Relaxed structures: P-3m1 MgBr2(0001) on R-3m NaInS2(10-11)

8 cells of MgBr2(0001) on 4 of NaInS2(10-11), with [11-20] along [1-210]; the film is strained by +0.5% and −0.4% in the plane and +0.5% along its normal. The learned potential PET-MAD placed the film on the substrate, for up to three pairs of terminations. DFT then relaxed up to 6 Å on each side of the interface, with the rest of the substrate held and the rest of the film rigid, and the same atoms of each slab alone.

The interface (48 Br, 24 In, 24 Mg, 24 Na and 48 S atoms), relaxed in r2SCAN+rVV10:
168
Lattice="-7.6152 0 0 3.8076 -13.3142 0 0 0 51.2" pbc="T T F"
Na -1.945 -9.679 6.863
Na -3.849 -3.022 6.863
S -0.02 -7.823 7.32
S -3.775 -7.7 7.259
S -1.924 -1.166 7.32
S -5.679 -1.043 7.259
In -3.822 -13.216 8.391
In 0.026 -13.139 8.401
In -5.726 -6.559 8.391
In -1.878 -6.482 8.401
S -1.924 -11.369 9.031
S -3.828 -4.712 9.031
S 1.923 -11.428 9.075
S 0.019 -4.771 9.075
Na -3.848 -9.374 9.768
Na 0.037 -9.396 9.78
Na -5.751 -2.717 9.768
Na -1.867 -2.739 9.78
S -1.926 -7.428 10.766
S 1.923 -7.438 10.77
S -3.83 -0.771 10.766
S 0.019 -0.78 10.77
In -1.903 -12.404 11.541
In 1.902 -12.416 11.52
In -0.001 -5.759 11.52
In -3.807 -5.747 11.541
S -3.808 -10.81 12.365
S 0 -10.81 12.365
S -5.711 -4.153 12.365
S -1.904 -4.153 12.365
Na -1.904 -8.835 13.149
Na 1.904 -8.835 13.149
Na -3.808 -2.178 13.149
Na 0 -2.178 13.149
S -3.808 -6.859 13.932
S 0 -6.859 13.932
S -5.711 -0.202 13.932
S -1.904 -0.202 13.932
In -3.808 -11.891 14.775
In 0 -11.891 14.775
In -5.711 -5.234 14.775
In -1.904 -5.234 14.775
S -1.904 -10.266 15.617
S 1.904 -10.266 15.617
S -3.808 -3.609 15.617
S 0 -3.609 15.617
Na -3.808 -8.29 16.401
Na 0 -8.29 16.401
Na -5.711 -1.633 16.401
Na -1.904 -1.633 16.401
S -3.808 -12.972 17.185
S 0 -12.972 17.185
S -5.711 -6.315 17.185
S -1.904 -6.315 17.185
In -1.904 -11.347 18.027
In 1.904 -11.347 18.027
In -3.808 -4.69 18.027
In 0 -4.69 18.027
S -3.808 -9.722 18.869
S 0 -9.722 18.869
S -5.711 -3.064 18.869
S -1.904 -3.064 18.869
Na -1.904 -7.746 19.653
Na 1.904 -7.746 19.653
Na -3.808 -1.089 19.653
Na 0 -1.089 19.653
S -1.904 -12.428 20.437
S 1.904 -12.428 20.437
S -3.808 -5.77 20.437
S 0 -5.77 20.437
In -3.807 -10.821 21.286
In -0.001 -10.829 21.263
In -5.71 -4.163 21.283
In -1.904 -4.168 21.259
S -1.885 -9.151 22.039
S 1.885 -9.142 22.037
S -3.789 -2.489 22.038
S -0.016 -2.481 22.038
Na -3.847 -7.191 23.033
Na 0.037 -7.202 23.041
Na -5.748 -0.53 23.05
Na -1.867 -0.545 23.053
S -3.827 -11.809 23.739
S -5.726 -5.16 23.732
S 0.016 -11.865 23.802
S -1.886 -5.207 23.773
In -1.92 -10.095 24.404
In 1.915 -10.035 24.411
In -3.826 -3.444 24.396
In 0.019 -3.387 24.407
S -3.788 -8.774 25.484
S -0.023 -8.823 25.497
S -1.927 -2.197 25.506
S -5.689 -2.132 25.488
Na -1.899 -6.864 25.982
Na -3.769 -0.228 26.045
Br 0.702 -10.553 28.841
Br -3.104 -10.547 28.848
Br -5.042 -7.213 28.808
Br -1.231 -7.196 28.847
Br -3.138 -3.883 28.816
Br 0.653 -3.882 28.811
Br -5.012 -0.522 28.843
Br -1.217 -0.539 28.83
Mg 2.604 -11.655 30.343
Mg -3.155 -8.327 30.321
Mg 0.712 -8.328 30.322
Mg -5.046 -4.997 30.294
Mg -1.236 -4.964 30.343
Mg -6.948 -1.68 30.308
Mg -3.113 -1.662 30.331
Mg -1.209 -11.623 30.364
Br -3.11 -12.78 31.839
Br -1.213 -9.401 31.83
Br 2.591 -9.433 31.846
Br -3.141 -6.101 31.824
Br 0.674 -6.103 31.821
Br -5.037 -2.773 31.806
Br -1.227 -2.766 31.843
Br 0.692 -12.765 31.854
Br -3.126 -10.561 35.156
Br 0.682 -10.561 35.156
Br -5.03 -7.232 35.156
Br -1.222 -7.232 35.156
Br -3.126 -3.904 35.156
Br 0.682 -3.904 35.156
Br -5.03 -0.575 35.156
Br -1.222 -0.575 35.156
Mg -1.221 -11.669 36.654
Mg 2.587 -11.669 36.654
Mg -3.125 -8.341 36.654
Mg 0.683 -8.341 36.654
Mg -5.028 -5.012 36.654
Mg -1.221 -5.012 36.654
Mg -6.932 -1.684 36.654
Mg -3.125 -1.684 36.654
Br -3.124 -12.78 38.151
Br 0.683 -12.78 38.151
Br -1.22 -9.452 38.151
Br 2.587 -9.452 38.151
Br -3.124 -6.123 38.151
Br 0.683 -6.123 38.151
Br -5.028 -2.795 38.151
Br -1.22 -2.795 38.151
Br -3.13 -10.577 41.455
Br 0.678 -10.577 41.455
Br -5.034 -7.248 41.455
Br -1.226 -7.248 41.455
Br -3.13 -3.92 41.455
Br 0.678 -3.92 41.455
Br -5.034 -0.591 41.455
Br -1.226 -0.591 41.455
Mg -1.228 -11.686 42.953
Mg 2.58 -11.686 42.953
Mg -3.131 -8.358 42.953
Mg 0.676 -8.358 42.953
Mg -5.035 -5.029 42.953
Mg -1.228 -5.029 42.953
Mg -6.939 -1.701 42.953
Mg -3.131 -1.701 42.953
Br -3.129 -12.798 44.457
Br 0.679 -12.798 44.457
Br -1.225 -9.469 44.457
Br 2.583 -9.469 44.457
Br -3.129 -6.141 44.457
Br 0.679 -6.141 44.457
Br -5.033 -2.812 44.457
Br -1.225 -2.812 44.457

The strained slab of P-3m1 MgBr2(0001) alone (48 Br and 24 Mg atoms), relaxed in r2SCAN+rVV10:
72
Lattice="-7.6152 0 0 3.8076 -13.3142 0 0 0 28.8" pbc="T T F"
Br -3.126 -10.532 6.64
Br 0.683 -10.533 6.64
Br -5.028 -7.204 6.638
Br -1.221 -7.204 6.637
Br -3.124 -3.878 6.64
Br 0.683 -3.878 6.639
Br -5.028 -0.548 6.639
Br -1.22 -0.55 6.64
Mg -1.223 -11.644 8.143
Mg 2.584 -11.643 8.144
Mg -3.126 -8.312 8.143
Mg 0.681 -8.313 8.142
Mg -5.03 -4.987 8.144
Mg -1.222 -4.987 8.144
Mg -6.932 -1.659 8.144
Mg -3.127 -1.658 8.144
Br -3.125 -12.758 9.638
Br 0.683 -12.758 9.64
Br -1.221 -9.427 9.636
Br 2.587 -9.427 9.637
Br -3.124 -6.098 9.64
Br 0.683 -6.099 9.64
Br -5.027 -2.772 9.64
Br -1.22 -2.771 9.639
Br -3.129 -10.567 12.862
Br 0.679 -10.567 12.862
Br -5.033 -7.238 12.862
Br -1.225 -7.238 12.862
Br -3.129 -3.91 12.862
Br 0.679 -3.91 12.862
Br -5.033 -0.581 12.862
Br -1.225 -0.581 12.862
Mg -1.224 -11.675 14.36
Mg 2.584 -11.675 14.36
Mg -3.128 -8.347 14.36
Mg 0.68 -8.347 14.36
Mg -5.032 -5.018 14.36
Mg -1.224 -5.018 14.36
Mg -6.935 -1.69 14.36
Mg -3.128 -1.69 14.36
Br -3.127 -12.786 15.857
Br 0.68 -12.786 15.857
Br -1.223 -9.458 15.857
Br 2.584 -9.458 15.857
Br -3.127 -6.129 15.857
Br 0.68 -6.129 15.857
Br -5.031 -2.801 15.857
Br -1.223 -2.801 15.857
Br -3.133 -10.583 19.161
Br 0.675 -10.583 19.161
Br -5.037 -7.254 19.161
Br -1.229 -7.254 19.161
Br -3.133 -3.926 19.161
Br 0.675 -3.926 19.161
Br -5.037 -0.597 19.161
Br -1.229 -0.597 19.161
Mg -1.231 -11.692 20.659
Mg 2.577 -11.692 20.659
Mg -3.134 -8.364 20.659
Mg 0.673 -8.364 20.659
Mg -5.038 -5.035 20.659
Mg -1.231 -5.035 20.659
Mg -6.942 -1.707 20.659
Mg -3.134 -1.707 20.659
Br -3.132 -12.804 22.163
Br 0.676 -12.804 22.163
Br -1.228 -9.475 22.163
Br 2.58 -9.475 22.163
Br -3.132 -6.147 22.163
Br 0.676 -6.147 22.163
Br -5.036 -2.818 22.163
Br -1.228 -2.818 22.163
